Relaxed surfaces of ThNC (C2/m)

Miller indices refer to the conventional cell with roughly a = 7.0 Å, b = 4.0 Å, c = 7.3 Å, beta = 95.7°. A slab's termination, or an adsorbate's site, needn't be the most stable one. Unless it was free, the lattice is the bulk crystal's, which may come from another functional.

A (001) slab (4 C, 4 N and 4 Th atoms), relaxed in r2SCAN:
12
Lattice="3.9994 0 0 -1.9907 3.4687 0 0 0 28.5807" pbc="T T F"
N 0.897 0.7 8.731
Th 2.898 1.814 9.238
C 0.892 3.163 10.901
C 0.828 2.34 11.845
Th 0.822 0.131 13.52
N 2.821 1.267 14.088
N 0.824 0.122 15.889
Th 2.811 1.263 16.456
C 0.819 2.45 18.117
C 0.301 1.957 19.148
Th -1.722 3.169 20.795
N 2.257 0.832 21.302

A (20-1) slab (10 C, 10 N and 10 Th atoms), relaxed in r2SCAN:
30
Lattice="4.0083 0 0 2.0042 7.9908 0 0 0 30.1432" pbc="T T F"
N 4.01 4.904 8.004
C 4.011 0.831 8.319
Th 2.006 3.915 8.653
Th 4.01 6.952 8.854
C 4.009 1.879 9.011
N 2.006 6.049 9.671
N 2.005 3.449 10.989
C 4.01 7.568 11.455
Th 4.009 2.477 11.798
Th 2.005 5.603 11.972
C 2.004 0.506 12.294
N 4.009 4.626 12.768
N 4.009 2.077 14.174
C 2.005 6.155 14.702
Th 2.004 1.112 15.013
Th 4.008 4.217 15.13
C 2.003 7.165 15.441
N 2.004 3.252 15.97
N 2.004 0.702 17.375
C 4.008 4.822 17.85
Th 2.004 7.716 18.171
Th 2.003 2.851 18.345
C 4.007 5.751 18.688
N 4.007 1.88 19.154
N 2.003 7.27 20.472
C 2.003 3.45 21.132
Th 4.007 6.368 21.29
Th 4.007 1.413 21.49
C 2.001 4.498 21.825
N 2.002 0.425 22.14
